Relaxed structures: Pm-3m NdCd(110) on R-3m Sb2Te3(0001)

4 cells of NdCd(110) on 5 of Sb2Te3(0001), with [001] along [10-10]; the film is strained by −1.0% and −3.0% in the plane and +2.6% along its normal. The learned potential PET-MAD placed the film on the substrate, for up to three pairs of terminations. DFT then relaxed up to 6 Å on each side of the interface, with the rest of the substrate held and the rest of the film rigid, and the same atoms of each slab alone.

The interface (20 Cd, 20 Nd, 30 Sb and 45 Te atoms), relaxed in r2SCAN+rVV10:
115
Lattice="0 7.4168 0 -10.7052 -3.7084 0 0 0 56" pbc="T T F"
Te -8.559 0 6.522
Te -4.277 0 6.522
Te -10.701 3.709 6.522
Te -6.418 3.709 6.522
Te -2.136 3.709 6.522
Sb -8.56 -2.469 8.213
Sb -10.701 1.239 8.213
Sb -6.419 1.239 8.213
Sb -2.137 1.239 8.213
Sb -4.278 4.948 8.213
Te -10.703 -1.234 10.185
Te -6.421 -1.234 10.185
Te -8.562 2.474 10.185
Te -4.28 2.474 10.185
Te -2.139 6.183 10.185
Sb -8.564 0 12.153
Sb -4.282 0 12.153
Sb 0 0 12.153
Sb -6.423 3.708 12.153
Sb -2.141 3.708 12.153
Te -8.564 -2.472 13.854
Te -6.423 1.236 13.854
Te -2.141 1.236 13.854
Te -4.282 4.944 13.854
Te 0 4.944 13.854
Te -6.423 -1.236 16.883
Te -8.564 2.472 16.883
Te -4.282 2.472 16.883
Te 0 2.472 16.883
Te -2.141 6.181 16.883
Sb -8.564 0 18.584
Sb -4.282 0 18.584
Sb 0 0 18.584
Sb -6.423 3.708 18.584
Sb -2.141 3.708 18.584
Te -8.564 -2.472 20.558
Te -6.423 1.236 20.558
Te -2.141 1.236 20.558
Te -4.282 4.944 20.558
Te 0 4.944 20.558
Sb -6.423 -1.236 22.532
Sb -8.564 2.472 22.532
Sb -4.282 2.472 22.532
Sb 0 2.472 22.532
Sb -2.141 6.181 22.532
Te -8.564 0 24.233
Te -4.282 0 24.233
Te 0 0 24.233
Te -6.423 3.708 24.233
Te -2.141 3.708 24.233
Te -8.564 -2.472 27.262
Te -6.423 1.236 27.262
Te -2.141 1.236 27.262
Te -4.282 4.944 27.262
Te 0 4.944 27.262
Sb -6.423 -1.236 28.963
Sb -8.564 2.472 28.963
Sb -4.282 2.472 28.963
Sb 0 2.472 28.963
Sb -2.141 6.181 28.963
Te -8.542 0.009 30.809
Te -4.282 -0.017 30.876
Te -0.036 0.086 31.034
Te -6.411 3.654 31.017
Te -2.114 3.717 30.974
Sb -10.583 0.883 32.787
Sb -9.357 -1.903 32.856
Sb -6.321 1.273 32.934
Sb -4.065 4.807 32.864
Sb -3.741 2.05 33.832
Te -8.541 2.361 34.692
Te -1.972 5.795 34.803
Te -6.289 -0.924 35.231
Te -0.022 2.392 35.744
Te -4.74 3.359 36.222
Nd -2.689 0.702 36.725
Nd -7.805 4.225 37.022
Nd -8.316 0.425 37.277
Nd -2.119 4.241 37.626
Cd -5.211 -1.161 38.061
Cd -10.544 2.639 38.143
Cd -5.396 1.785 38.347
Cd -10.593 -1.83 38.438
Cd -7.914 -1.649 40.049
Cd -2.564 1.97 40.122
Cd -7.842 2.353 40.082
Cd -2.523 6.184 40.179
Nd -5.092 4.078 40.602
Nd -10.54 0.385 40.692
Nd -5.346 0.232 40.813
Nd -10.517 -3.452 40.892
Cd -10.567 -1.526 43.388
Cd -5.214 -1.526 43.388
Nd -7.891 0.328 43.388
Nd -2.538 0.328 43.388
Cd -10.567 2.182 43.388
Cd -5.214 2.182 43.388
Nd -7.891 4.036 43.388
Nd -2.538 4.037 43.388
Nd -10.573 -3.384 46.122
Nd -10.573 0.324 46.122
Nd -5.22 0.324 46.122
Nd -5.22 4.033 46.122
Cd -7.899 -1.525 46.515
Cd -7.899 2.184 46.515
Cd -2.546 2.184 46.515
Cd -2.546 5.892 46.515
Cd -10.567 -1.527 48.858
Cd -5.214 -1.527 48.858
Cd -10.567 2.182 48.858
Cd -5.214 2.182 48.858
Nd -7.89 0.331 49.251
Nd -2.538 0.331 49.251
Nd -7.89 4.039 49.251
Nd -2.538 4.039 49.251

The strained slab of Pm-3m NdCd(110) alone (20 Cd and 20 Nd atoms), relaxed in r2SCAN+rVV10:
40
Lattice="0 7.4168 0 -10.7052 -3.7084 0 0 0 25.6" pbc="T T F"
Cd -10.587 -1.382 7.356
Cd -5.234 -1.382 7.356
Nd -7.911 0.472 7.404
Nd -2.558 0.472 7.404
Cd -10.587 2.326 7.356
Cd -5.234 2.326 7.356
Nd -7.911 4.18 7.404
Nd -2.558 4.18 7.404
Nd -10.588 -3.237 10.036
Nd -10.588 0.471 10.036
Nd -5.235 0.471 10.036
Nd -5.235 4.18 10.036
Cd -7.912 -1.382 10.091
Cd -7.912 2.326 10.091
Cd -2.559 2.326 10.091
Cd -2.559 6.034 10.091
Cd -10.587 -1.382 12.795
Cd -5.234 -1.382 12.795
Nd -7.911 0.472 12.795
Nd -2.558 0.472 12.795
Cd -10.587 2.326 12.795
Cd -5.234 2.326 12.795
Nd -7.911 4.18 12.795
Nd -2.558 4.18 12.795
Nd -10.593 -3.24 15.529
Nd -10.593 0.468 15.529
Nd -5.24 0.468 15.529
Nd -5.24 4.177 15.529
Cd -7.919 -1.381 15.922
Cd -7.919 2.328 15.922
Cd -2.566 2.328 15.922
Cd -2.566 6.036 15.922
Cd -10.587 -1.383 18.265
Cd -5.234 -1.383 18.265
Cd -10.587 2.326 18.265
Cd -5.234 2.326 18.265
Nd -7.91 0.475 18.657
Nd -2.558 0.475 18.657
Nd -7.91 4.183 18.657
Nd -2.558 4.183 18.657
